Relaxed surfaces of Rh6ZnIn5 (Cmmm)

Miller indices refer to the conventional cell with roughly a = 4.5 Å, b = 13.6 Å, c = 6.4 Å. A slab's termination, or an adsorbate's site, needn't be the most stable one. Unless it was free, the lattice is the bulk crystal's, which may come from another functional.

A (010) slab (10 In, 12 Rh and 2 Zn atoms), relaxed in r2SCAN:
24
Lattice="4.4831 0 0 0 6.3426 0 0 0 25.5599" pbc="T T F"
In 0 3.171 7.025
In 0 0 7.066
Rh 2.242 1.541 7.368
Rh 2.242 4.802 7.368
Zn 2.242 0 9.449
Rh 0 1.548 9.421
In 2.242 3.171 9.441
Rh 0 4.795 9.421
In 0 0 11.614
In 0 3.171 11.646
Rh 2.242 1.562 11.651
Rh 2.242 4.78 11.651
In 2.242 0 13.946
Rh 0 1.562 13.909
In 2.242 3.171 13.914
Rh 0 4.78 13.909
Zn 0 0 16.111
Rh 2.242 1.548 16.139
In 0 3.171 16.119
Rh 2.242 4.795 16.139
Rh 0 1.541 18.191
Rh 0 4.802 18.191
In 2.242 0 18.494
In 2.242 3.171 18.534

A (010) slab with H added as an adsorbate (1 H, 20 In, 24 Rh and 4 Zn atoms), relaxed in r2SCAN with the first 32 atoms held:
49
Lattice="4.4831 6.3426 0 -4.4831 6.3426 0 0 0 25.5599" pbc="T T F"
In 0 0 5.816
In 0 3.171 5.775
In 0 6.343 5.816
In 0 9.514 5.775
Rh -2.242 4.802 6.118
Rh 2.242 4.802 6.118
Rh -2.242 7.883 6.118
Rh 2.242 7.883 6.118
Rh 0 1.548 8.171
In -2.242 3.171 8.191
In 2.242 3.171 8.191
Rh 0 4.795 8.171
Zn -2.242 6.343 8.199
Zn 2.242 6.343 8.199
Rh 0 7.89 8.171
Rh 0 11.137 8.171
In 0 0 10.364
In 0 3.171 10.396
Rh -2.242 4.78 10.401
Rh 2.242 4.78 10.401
In 0 6.343 10.364
Rh -2.242 7.905 10.401
Rh 2.242 7.905 10.401
In 0 9.514 10.396
Rh 0 1.562 12.659
In -2.242 3.171 12.664
In 2.242 3.171 12.664
Rh 0 4.78 12.659
In -2.242 6.343 12.696
In 2.242 6.343 12.696
Rh 0 7.905 12.659
Rh 0 11.123 12.659
Zn 0 0.031 14.862
In 0 3.171 14.865
Rh -2.24 4.798 14.894
Rh 2.24 4.798 14.894
Zn 0 6.312 14.862
Rh -2.243 7.888 14.894
Rh 2.243 7.887 14.894
In 0 9.514 14.863
Rh -0.001 7.83 16.919
Rh -0.001 11.197 16.919
Rh -0.001 1.632 17.015
Rh -0.001 4.711 17.015
In -2.242 6.343 17.284
In 2.241 6.342 17.284
In -2.151 9.514 17.275
In 2.15 9.514 17.275
H -0.002 3.171 17.924

A (010) slab with CO added as an adsorbate (1 C, 20 In, 1 O, 24 Rh and 4 Zn atoms), relaxed in r2SCAN with the first 32 atoms held:
50
Lattice="4.4831 6.3426 0 -4.4831 6.3426 0 0 0 25.5599" pbc="T T F"
In 0 0 5.816
In 0 3.171 5.775
In 0 6.343 5.816
In 0 9.514 5.775
Rh -2.242 4.802 6.118
Rh 2.242 4.802 6.118
Rh -2.242 7.883 6.118
Rh 2.242 7.883 6.118
Rh 0 1.548 8.171
In -2.242 3.171 8.191
In 2.242 3.171 8.191
Rh 0 4.795 8.171
Zn -2.242 6.343 8.199
Zn 2.242 6.343 8.199
Rh 0 7.89 8.171
Rh 0 11.137 8.171
In 0 0 10.364
In 0 3.171 10.396
Rh -2.242 4.78 10.401
Rh 2.242 4.78 10.401
In 0 6.343 10.364
Rh -2.242 7.905 10.401
Rh 2.242 7.905 10.401
In 0 9.514 10.396
Rh 0 1.562 12.659
In -2.242 3.171 12.664
In 2.242 3.171 12.664
Rh 0 4.78 12.659
In -2.242 6.343 12.696
In 2.242 6.343 12.696
Rh 0 7.905 12.659
Rh 0 11.123 12.659
In 0 3.171 14.857
Rh -2.289 4.794 14.901
Rh 2.29 4.794 14.901
Zn 0 6.349 14.855
Rh -2.24 7.891 14.886
Rh 2.241 7.891 14.886
In 0 9.524 14.886
Zn 0 12.677 14.869
Rh 0 1.518 16.929
Rh 0 4.803 16.905
Rh 0 7.904 16.942
In -2.202 6.348 17.239
In 2.202 6.348 17.239
Rh 0.001 11.128 17.196
In -2.187 3.157 17.279
In 2.187 3.157 17.279
C 0.001 11.13 19.04
O 0.003 11.127 20.19

A (010) slab with CO added as an adsorbate (1 C, 20 In, 1 O, 24 Rh and 4 Zn atoms), relaxed in r2SCAN with the first 32 atoms held:
50
Lattice="4.4831 6.3426 0 -4.4831 6.3426 0 0 0 25.5599" pbc="T T F"
In 0 0 5.816
In 0 3.171 5.775
In 0 6.343 5.816
In 0 9.514 5.775
Rh -2.242 4.802 6.118
Rh 2.242 4.802 6.118
Rh -2.242 7.883 6.118
Rh 2.242 7.883 6.118
Rh 0 1.548 8.171
In -2.242 3.171 8.191
In 2.242 3.171 8.191
Rh 0 4.795 8.171
Zn -2.242 6.343 8.199
Zn 2.242 6.343 8.199
Rh 0 7.89 8.171
Rh 0 11.137 8.171
In 0 0 10.364
In 0 3.171 10.396
Rh -2.242 4.78 10.401
Rh 2.242 4.78 10.401
In 0 6.343 10.364
Rh -2.242 7.905 10.401
Rh 2.242 7.905 10.401
In 0 9.514 10.396
Rh 0 1.562 12.659
In -2.242 3.171 12.664
In 2.242 3.171 12.664
Rh 0 4.78 12.659
In -2.242 6.343 12.696
In 2.242 6.343 12.696
Rh 0 7.905 12.659
Rh 0 11.123 12.659
In 0.001 9.514 14.849
Zn 0.001 0.047 14.856
In 0.001 3.171 14.882
Rh -2.226 4.803 14.899
Rh 2.228 4.803 14.899
Zn 0.001 6.296 14.857
Rh -2.255 7.883 14.899
Rh 2.256 7.883 14.899
Rh 0.001 7.788 16.896
Rh 0.001 11.242 16.894
Rh 0.002 1.745 17.132
Rh 0.002 4.603 17.129
In -2.054 9.515 17.246
In 2.057 9.516 17.247
In -2.24 6.344 17.305
In 2.243 6.344 17.305
C 0.002 3.179 18.562
O 0.004 3.174 19.737

A (010) slab (20 In, 24 Rh and 4 Zn atoms), relaxed in HSE06+D4 with the first 32 atoms held:
48
Lattice="4.4831 6.3426 0 -4.4831 6.3426 0 0 0 25.5599" pbc="T T F"
In 0 0 5.816
In 0 3.171 5.775
In 0 6.343 5.816
In 0 9.514 5.775
Rh -2.242 4.802 6.118
Rh 2.242 4.802 6.118
Rh -2.242 7.883 6.118
Rh 2.242 7.883 6.118
Rh 0 1.548 8.171
In -2.242 3.171 8.191
In 2.242 3.171 8.191
Rh 0 4.795 8.171
Zn -2.242 6.343 8.199
Zn 2.242 6.343 8.199
Rh 0 7.89 8.171
Rh 0 11.137 8.171
In 0 0 10.364
In 0 3.171 10.396
Rh -2.242 4.78 10.401
Rh 2.242 4.78 10.401
In 0 6.343 10.364
Rh -2.242 7.905 10.401
Rh 2.242 7.905 10.401
In 0 9.514 10.396
Rh 0 1.562 12.659
In -2.242 3.171 12.664
In 2.242 3.171 12.664
Rh 0 4.78 12.659
In -2.242 6.343 12.696
In 2.242 6.343 12.696
Rh 0 7.905 12.659
Rh 0 11.123 12.659
Zn 0 0 14.814
In 0 3.171 14.821
Rh -2.242 4.783 14.841
Rh 2.242 4.783 14.841
Zn 0 6.343 14.814
Rh -2.242 7.902 14.841
Rh 2.242 7.902 14.841
In 0 9.514 14.821
Rh 0 1.548 16.876
Rh 0 4.795 16.876
Rh 0 7.891 16.876
Rh 0 11.137 16.876
In -2.242 6.343 17.118
In 2.242 6.343 17.118
In -2.242 3.171 17.164
In 2.242 3.171 17.164

A (010) slab with H added as an adsorbate (1 H, 20 In, 24 Rh and 4 Zn atoms), relaxed in HSE06+D4 with the first 32 atoms held:
49
Lattice="4.4831 6.3426 0 -4.4831 6.3426 0 0 0 25.5599" pbc="T T F"
In 0 0 5.816
In 0 3.171 5.775
In 0 6.343 5.816
In 0 9.514 5.775
Rh -2.242 4.802 6.118
Rh 2.242 4.802 6.118
Rh -2.242 7.883 6.118
Rh 2.242 7.883 6.118
Rh 0 1.548 8.171
In -2.242 3.171 8.191
In 2.242 3.171 8.191
Rh 0 4.795 8.171
Zn -2.242 6.343 8.199
Zn 2.242 6.343 8.199
Rh 0 7.89 8.171
Rh 0 11.137 8.171
In 0 0 10.364
In 0 3.171 10.396
Rh -2.242 4.78 10.401
Rh 2.242 4.78 10.401
In 0 6.343 10.364
Rh -2.242 7.905 10.401
Rh 2.242 7.905 10.401
In 0 9.514 10.396
Rh 0 1.562 12.659
In -2.242 3.171 12.664
In 2.242 3.171 12.664
Rh 0 4.78 12.659
In -2.242 6.343 12.696
In 2.242 6.343 12.696
Rh 0 7.905 12.659
Rh 0 11.123 12.659
Zn 0 0.024 14.812
In 0 3.171 14.813
Rh -2.241 4.786 14.847
Rh 2.241 4.786 14.847
Zn 0 6.318 14.812
Rh -2.242 7.899 14.847
Rh 2.242 7.899 14.847
In 0 9.514 14.819
Rh 0 1.622 16.932
Rh 0 4.721 16.932
Rh 0 7.843 16.854
Rh 0 11.185 16.854
In -2.241 6.343 17.165
In 2.242 6.343 17.165
In -2.163 9.514 17.171
In 2.163 9.514 17.171
H 0 3.171 17.773

A (010) slab with H added as an adsorbate (1 H, 20 In, 24 Rh and 4 Zn atoms), relaxed in HSE06+D4 with the first 32 atoms held:
49
Lattice="4.4831 6.3426 0 -4.4831 6.3426 0 0 0 25.5599" pbc="T T F"
In 0 0 5.816
In 0 3.171 5.775
In 0 6.343 5.816
In 0 9.514 5.775
Rh -2.242 4.802 6.118
Rh 2.242 4.802 6.118
Rh -2.242 7.883 6.118
Rh 2.242 7.883 6.118
Rh 0 1.548 8.171
In -2.242 3.171 8.191
In 2.242 3.171 8.191
Rh 0 4.795 8.171
Zn -2.242 6.343 8.199
Zn 2.242 6.343 8.199
Rh 0 7.89 8.171
Rh 0 11.137 8.171
In 0 0 10.364
In 0 3.171 10.396
Rh -2.242 4.78 10.401
Rh 2.242 4.78 10.401
In 0 6.343 10.364
Rh -2.242 7.905 10.401
Rh 2.242 7.905 10.401
In 0 9.514 10.396
Rh 0 1.562 12.659
In -2.242 3.171 12.664
In 2.242 3.171 12.664
Rh 0 4.78 12.659
In -2.242 6.343 12.696
In 2.242 6.343 12.696
Rh 0 7.905 12.659
Rh 0 11.123 12.659
In -0.007 3.173 14.827
Rh -2.255 4.788 14.842
Rh 2.229 4.78 14.842
Zn 0 6.344 14.811
Zn 4.475 6.34 14.817
Rh -2.25 7.904 14.836
Rh 2.264 7.903 14.837
In 0 9.513 14.822
Rh -0.024 4.816 16.867
Rh -0.026 7.884 16.853
Rh -0.024 11.124 16.873
Rh -0.038 1.548 16.951
In -2.284 6.35 17.14
In 2.236 6.343 17.142
In 2.206 3.166 17.181
In 2.236 9.515 17.19
H 0.436 1.507 18.458

A (010) slab with CO added as an adsorbate (1 C, 20 In, 1 O, 24 Rh and 4 Zn atoms), relaxed in HSE06+D4 with the first 32 atoms held:
50
Lattice="4.4831 6.3426 0 -4.4831 6.3426 0 0 0 25.5599" pbc="T T F"
In 0 0 5.816
In 0 3.171 5.775
In 0 6.343 5.816
In 0 9.514 5.775
Rh -2.242 4.802 6.118
Rh 2.242 4.802 6.118
Rh -2.242 7.883 6.118
Rh 2.242 7.883 6.118
Rh 0 1.548 8.171
In -2.242 3.171 8.191
In 2.242 3.171 8.191
Rh 0 4.795 8.171
Zn -2.242 6.343 8.199
Zn 2.242 6.343 8.199
Rh 0 7.89 8.171
Rh 0 11.137 8.171
In 0 0 10.364
In 0 3.171 10.396
Rh -2.242 4.78 10.401
Rh 2.242 4.78 10.401
In 0 6.343 10.364
Rh -2.242 7.905 10.401
Rh 2.242 7.905 10.401
In 0 9.514 10.396
Rh 0 1.562 12.659
In -2.242 3.171 12.664
In 2.242 3.171 12.664
Rh 0 4.78 12.659
In -2.242 6.343 12.696
In 2.242 6.343 12.696
Rh 0 7.905 12.659
Rh 0 11.123 12.659
In -0.001 3.167 14.813
Rh -2.287 4.781 14.849
Rh 2.286 4.78 14.846
Zn -0.001 6.351 14.809
Rh -2.24 7.903 14.84
Rh 2.24 7.903 14.84
In 0 9.524 14.831
Zn 0 12.674 14.815
Rh 0.002 4.798 16.828
Rh 0.001 1.517 16.862
Rh 0.001 7.919 16.874
In -2.203 6.346 17.128
In 2.205 6.345 17.125
Rh 0.003 11.126 17.091
In -2.192 3.16 17.177
In 2.194 3.161 17.173
C -0.013 11.152 18.929
O -0.031 11.16 20.072
